Relaxed structures from a DFT study of H2S adsorbed on α-quartz SiO2(0001) with 9.7 geminal silanols per nm²

They can include metastable forms and reference structures, such as a clean host or a free molecule. Learned potentials proposed many of the starting structures, and made any amorphous part.

A slab (H30O84SSi35), relaxed in r2SCAN+rVV10 with the first 56 atoms held:
150
Lattice="12.8783 0 0 -6.4392 11.153 0 0 0 26" pbc="T T F"
O 4.898 0.035 5
H 0.004 0.703 5.009
O 0.299 1.628 5
H 8.283 2.296 5.009
O 8.578 3.221 5
H 3.683 3.89 5.009
O 3.978 4.815 5
H -0.916 5.483 5.009
O -0.621 6.408 5
H 7.363 7.076 5.009
O 7.658 8.001 5
H 2.764 8.669 5.009
O 3.058 9.595 5
H -1.836 10.263 5.009
H 6.634 0.006 5.192
H 2.035 1.599 5.192
H 10.314 3.192 5.192
H 5.714 4.786 5.192
H 1.115 6.379 5.192
H -3.485 7.972 5.192
H 4.794 9.565 5.192
O 7.541 0.274 5.441
O 2.942 1.867 5.441
O -1.658 3.46 5.441
O 6.621 5.053 5.441
O 2.022 6.647 5.441
O -2.578 8.24 5.441
O 5.701 9.833 5.441
Si 4.106 0.968 6.098
Si -0.493 2.562 6.098
Si 7.786 4.155 6.098
Si 3.187 5.748 6.098
Si -1.413 7.341 6.098
Si 6.866 8.935 6.098
Si 2.267 10.528 6.098
O 9.677 0.513 6.697
O 5.077 2.107 6.697
O 0.478 3.7 6.697
O 8.757 5.293 6.697
O 4.157 6.887 6.697
O -0.442 8.48 6.697
O -5.042 10.073 6.697
O -0.869 1.538 7.291
O 7.41 3.131 7.291
O 2.81 4.724 7.291
O -1.789 6.317 7.291
O 6.49 7.911 7.291
O 1.891 9.504 7.291
O -2.709 11.097 7.291
Si 10.744 0.739 7.89
Si 6.144 2.333 7.89
Si 1.545 3.926 7.89
Si -3.054 5.519 7.89
Si 5.224 7.113 7.89
Si 0.625 8.706 7.89
Si -3.974 10.299 7.89
O 6.613 0.914 8.487
O 2.026 2.51 8.487
O 10.31 4.097 8.469
O 5.692 5.692 8.489
O 1.099 7.292 8.497
O -3.506 8.877 8.484
O 4.777 10.472 8.485
O 10.055 1.569 9.089
O 5.465 3.166 9.097
O 0.862 4.762 9.091
O 9.148 6.348 9.098
O 4.544 7.946 9.095
O -0.058 9.548 9.094
O -4.643 11.139 9.099
Si 1.758 1.481 9.705
Si 10.016 3.068 9.678
Si 5.414 4.66 9.701
Si 0.825 6.252 9.705
Si -3.775 7.844 9.697
Si 4.504 9.44 9.696
Si -0.091 11.041 9.706
O 8.554 3.298 10.319
O 4.913 0.115 10.413
O 0.301 1.696 10.372
O 3.959 4.859 10.371
O -0.634 6.459 10.368
O 7.646 8.042 10.364
O 3.053 9.643 10.375
O 7.502 0.127 10.814
O 2.897 1.722 10.829
O -1.741 3.288 10.817
O 6.549 4.898 10.83
O 1.96 6.477 10.834
O -2.634 8.086 10.817
O 5.647 9.675 10.814
Si 4.189 1.052 11.521
Si -0.425 2.634 11.473
Si 7.866 4.218 11.456
Si 3.252 5.778 11.5
Si -1.337 7.398 11.48
Si 6.94 8.982 11.474
Si 2.353 10.59 11.484
O 9.871 0.522 11.989
O 0.603 3.769 11.964
O 8.932 5.316 11.963
O 4.324 6.868 12.012
O -0.26 8.486 11.985
O -4.859 10.069 11.974
O 5.241 2.144 12.068
O 3.713 0.202 12.813
O -0.848 1.793 12.789
O 7.466 3.352 12.756
O 2.799 4.933 12.8
O -1.793 6.573 12.793
O 6.487 8.156 12.787
O 1.894 9.764 12.796
Si 10.788 0.88 13.278
Si 6.233 2.468 13.312
Si 1.509 4.081 13.278
Si -3.046 5.666 13.266
Si 5.246 7.247 13.29
Si 0.652 8.847 13.277
Si -3.959 10.42 13.274
O 6.955 1.18 13.979
O 2.101 2.788 14.021
O -2.313 4.415 13.982
O 6.007 6.018 14.013
O 1.393 7.612 14.004
O -3.195 9.179 13.982
O 5.095 10.778 13.981
H 6.535 0.307 14.121
H 1.67 1.921 14.101
H 10.161 3.545 14.171
H 5.624 5.144 14.236
H 0.991 6.73 14.169
H -3.601 8.308 14.171
H -1.247 9.547 14.228
H 4.68 9.912 14.171
O 1.523 0.107 14.305
H 8.913 1.553 14.292
O 9.864 1.762 14.299
H -0.336 4.847 14.283
O 0.616 5.049 14.256
H 7.952 6.373 14.268
O 8.908 6.567 14.272
H 3.371 7.965 14.285
O 4.326 8.157 14.293
O -0.293 9.742 14.277
H -5.869 11.046 14.28
O 5.465 3.401 14.404
H 4.855 2.94 15.011
H 3.013 0.876 15.906
H 4.835 0.329 16.321
S 4.054 1.39 16.585

A slab (H30O84SSi35), relaxed in r2SCAN+rVV10 with the first 56 atoms held:
150
Lattice="12.8783 0 0 -6.4392 11.153 0 0 0 26" pbc="T T F"
O 4.898 0.035 5
H 0.004 0.703 5.009
O 0.299 1.628 5
H 8.283 2.296 5.009
O 8.578 3.221 5
H 3.683 3.89 5.009
O 3.978 4.815 5
H -0.916 5.483 5.009
O -0.621 6.408 5
H 7.363 7.076 5.009
O 7.658 8.001 5
H 2.764 8.669 5.009
O 3.058 9.595 5
H -1.836 10.263 5.009
H 6.634 0.006 5.192
H 2.035 1.599 5.192
H 10.314 3.192 5.192
H 5.714 4.786 5.192
H 1.115 6.379 5.192
H -3.485 7.972 5.192
H 4.794 9.565 5.192
O 7.541 0.274 5.441
O 2.942 1.867 5.441
O -1.658 3.46 5.441
O 6.621 5.053 5.441
O 2.022 6.647 5.441
O -2.578 8.24 5.441
O 5.701 9.833 5.441
Si 4.106 0.968 6.098
Si -0.493 2.562 6.098
Si 7.786 4.155 6.098
Si 3.187 5.748 6.098
Si -1.413 7.341 6.098
Si 6.866 8.935 6.098
Si 2.267 10.528 6.098
O 9.677 0.513 6.697
O 5.077 2.107 6.697
O 0.478 3.7 6.697
O 8.757 5.293 6.697
O 4.157 6.887 6.697
O -0.442 8.48 6.697
O -5.042 10.073 6.697
O -0.869 1.538 7.291
O 7.41 3.131 7.291
O 2.81 4.724 7.291
O -1.789 6.317 7.291
O 6.49 7.911 7.291
O 1.891 9.504 7.291
O -2.709 11.097 7.291
Si 10.744 0.739 7.89
Si 6.144 2.333 7.89
Si 1.545 3.926 7.89
Si -3.054 5.519 7.89
Si 5.224 7.113 7.89
Si 0.625 8.706 7.89
Si -3.974 10.299 7.89
O 6.61 0.913 8.486
O 2.027 2.511 8.491
O 10.319 4.096 8.461
O 5.688 5.692 8.493
O 1.101 7.295 8.505
O -3.508 8.875 8.483
O 4.778 10.472 8.482
O 10.052 1.568 9.087
O 5.466 3.166 9.098
O 0.862 4.763 9.089
O 9.149 6.346 9.099
O 4.544 7.947 9.094
O -0.062 9.551 9.092
O -4.639 11.14 9.1
Si 1.758 1.482 9.707
Si 10.013 3.069 9.668
Si 5.41 4.659 9.704
Si 0.824 6.251 9.709
Si -3.776 7.843 9.696
Si 4.504 9.441 9.694
Si -0.094 11.043 9.707
O 8.547 3.312 10.292
O 4.915 0.124 10.423
O 0.298 1.695 10.369
O 3.954 4.851 10.375
O -0.636 6.458 10.369
O 7.642 8.036 10.361
O 3.054 9.645 10.374
O 7.502 0.129 10.812
O 2.893 1.724 10.837
O -1.751 3.284 10.816
O 6.541 4.896 10.837
O 1.956 6.466 10.844
O -2.635 8.088 10.815
O 5.65 9.679 10.809
Si 7.867 4.215 11.445
Si 4.188 1.057 11.531
Si -0.435 2.629 11.468
Si 3.246 5.761 11.511
Si -1.339 7.399 11.48
Si 6.94 8.98 11.47
Si 2.353 10.592 11.481
O 9.866 0.527 11.987
O 0.589 3.768 11.958
O 8.929 5.314 11.959
O 4.32 6.846 12.03
O -0.26 8.486 11.983
O -4.85 10.061 11.965
O 5.231 2.152 12.09
O 7.485 3.323 12.732
O 3.707 0.208 12.823
O -0.853 1.789 12.787
O 2.789 4.904 12.804
O -1.799 6.576 12.792
O 6.48 8.159 12.781
O 1.894 9.766 12.792
Si 10.782 0.879 13.278
Si 6.247 2.467 13.318
Si 1.478 4.081 13.279
Si -3.053 5.669 13.264
Si 5.248 7.244 13.296
Si 0.652 8.849 13.274
Si -3.97 10.425 13.276
O 6.95 1.177 13.996
O -2.318 4.42 13.982
O 6.026 6.028 14.025
O 1.396 7.614 14
O -3.212 9.189 13.997
O 5.087 10.773 13.976
H 6.533 0.303 14.141
H 1.621 1.886 14.056
O 2.009 2.782 14.063
H 10.158 3.55 14.171
O 0.598 5.071 14.245
H 5.666 5.142 14.241
H 0.987 6.736 14.164
H -3.615 8.314 14.176
H -1.243 9.548 14.241
H 4.673 9.907 14.169
O 1.5 0.126 14.279
H 8.914 1.551 14.305
O 9.864 1.763 14.302
H -0.353 4.867 14.287
H 7.942 6.376 14.262
O 8.899 6.569 14.266
H 3.371 7.963 14.285
O 4.326 8.152 14.298
O -0.289 9.745 14.273
H -5.888 11.048 14.263
O 5.516 3.426 14.413
H 5.039 2.991 15.151
H 2.887 2.285 15.943
H 3.97 0.699 16.165
S 3.906 1.91 16.742

A slab (H30O84SSi35), relaxed in r2SCAN+rVV10 with the first 56 atoms held:
150
Lattice="12.8783 0 0 -6.4392 11.153 0 0 0 26" pbc="T T F"
O 4.898 0.035 5
H 0.004 0.703 5.009
O 0.299 1.628 5
H 8.283 2.296 5.009
O 8.578 3.221 5
H 3.683 3.89 5.009
O 3.978 4.815 5
H -0.916 5.483 5.009
O -0.621 6.408 5
H 7.363 7.076 5.009
O 7.658 8.001 5
H 2.764 8.669 5.009
O 3.058 9.595 5
H -1.836 10.263 5.009
H 6.634 0.006 5.192
H 2.035 1.599 5.192
H 10.314 3.192 5.192
H 5.714 4.786 5.192
H 1.115 6.379 5.192
H -3.485 7.972 5.192
H 4.794 9.565 5.192
O 7.541 0.274 5.441
O 2.942 1.867 5.441
O -1.658 3.46 5.441
O 6.621 5.053 5.441
O 2.022 6.647 5.441
O -2.578 8.24 5.441
O 5.701 9.833 5.441
Si 4.106 0.968 6.098
Si -0.493 2.562 6.098
Si 7.786 4.155 6.098
Si 3.187 5.748 6.098
Si -1.413 7.341 6.098
Si 6.866 8.935 6.098
Si 2.267 10.528 6.098
O 9.677 0.513 6.697
O 5.077 2.107 6.697
O 0.478 3.7 6.697
O 8.757 5.293 6.697
O 4.157 6.887 6.697
O -0.442 8.48 6.697
O -5.042 10.073 6.697
O -0.869 1.538 7.291
O 7.41 3.131 7.291
O 2.81 4.724 7.291
O -1.789 6.317 7.291
O 6.49 7.911 7.291
O 1.891 9.504 7.291
O -2.709 11.097 7.291
Si 10.744 0.739 7.89
Si 6.144 2.333 7.89
Si 1.545 3.926 7.89
Si -3.054 5.519 7.89
Si 5.224 7.113 7.89
Si 0.625 8.706 7.89
Si -3.974 10.299 7.89
O 6.622 0.913 8.481
O 2.017 2.506 8.486
O 10.297 4.099 8.485
O 5.696 5.692 8.485
O 1.096 7.286 8.486
O -3.502 8.879 8.486
O 4.778 10.472 8.485
O 10.066 1.573 9.095
O 5.466 3.166 9.096
O 0.865 4.762 9.095
O 9.146 6.354 9.095
O 4.544 7.947 9.095
O -0.053 9.542 9.095
O -4.651 11.135 9.096
Si 1.749 1.476 9.701
Si 10.026 3.067 9.699
Si 5.425 4.661 9.699
Si 0.827 6.255 9.7
Si -3.773 7.848 9.7
Si 4.504 9.441 9.698
Si -0.09 11.037 9.696
O 4.896 0.099 10.366
O 0.296 1.683 10.377
O 8.573 3.274 10.373
O 3.973 4.868 10.375
O -0.623 6.466 10.38
O 7.652 8.055 10.375
O 3.052 9.649 10.372
O 7.489 0.12 10.818
O 2.891 1.715 10.82
O -1.71 3.304 10.819
O 6.568 4.897 10.818
O 1.971 6.493 10.818
O -2.631 8.085 10.82
O 5.645 9.676 10.819
Si 4.188 1.029 11.484
Si -0.411 2.625 11.485
Si 7.866 4.215 11.483
Si 3.268 5.81 11.485
Si -1.333 7.406 11.489
Si 6.943 8.995 11.485
Si 2.347 10.591 11.483
O 9.858 0.532 11.986
O 5.253 2.12 12.004
O 0.656 3.721 11.99
O 8.937 5.31 11.984
O 4.339 6.904 11.988
O -0.269 8.504 11.998
O -4.869 10.091 11.991
O 3.737 0.179 12.78
O -0.862 1.797 12.799
O 7.418 3.388 12.797
O 2.817 4.984 12.799
O -1.785 6.576 12.801
O 6.496 8.167 12.799
O 1.9 9.761 12.796
Si 10.767 0.89 13.281
Si 6.17 2.483 13.291
Si 1.569 4.077 13.284
Si -3.035 5.668 13.281
Si 5.247 7.261 13.284
Si 0.652 8.855 13.286
Si -3.954 10.446 13.283
O 6.922 1.236 14
O 2.306 2.828 13.998
O -2.296 4.419 13.997
O 5.987 6.014 13.999
O 1.397 7.603 13.99
O -3.234 9.193 14.012
O 5.068 10.793 13.993
H 6.492 0.383 14.208
H 1.9 1.959 14.188
H 10.174 3.55 14.181
H 5.581 5.143 14.184
H 0.988 6.735 14.18
H -3.639 8.316 14.166
H 4.66 9.924 14.179
H 0.603 0.004 14.266
O 1.558 0.192 14.291
H 8.885 1.59 14.274
O 9.839 1.785 14.289
H 4.317 3.163 14.345
O 5.261 3.396 14.3
H -0.309 4.783 14.285
O 0.645 4.979 14.29
H 7.96 6.367 14.275
O 8.914 6.565 14.285
H 3.367 7.965 14.28
O 4.321 8.161 14.289
H -1.219 9.585 14.288
O -0.26 9.746 14.311
S 4.133 0.765 16.366
H -2.844 10.689 16.396
H 5.328 0.311 16.775
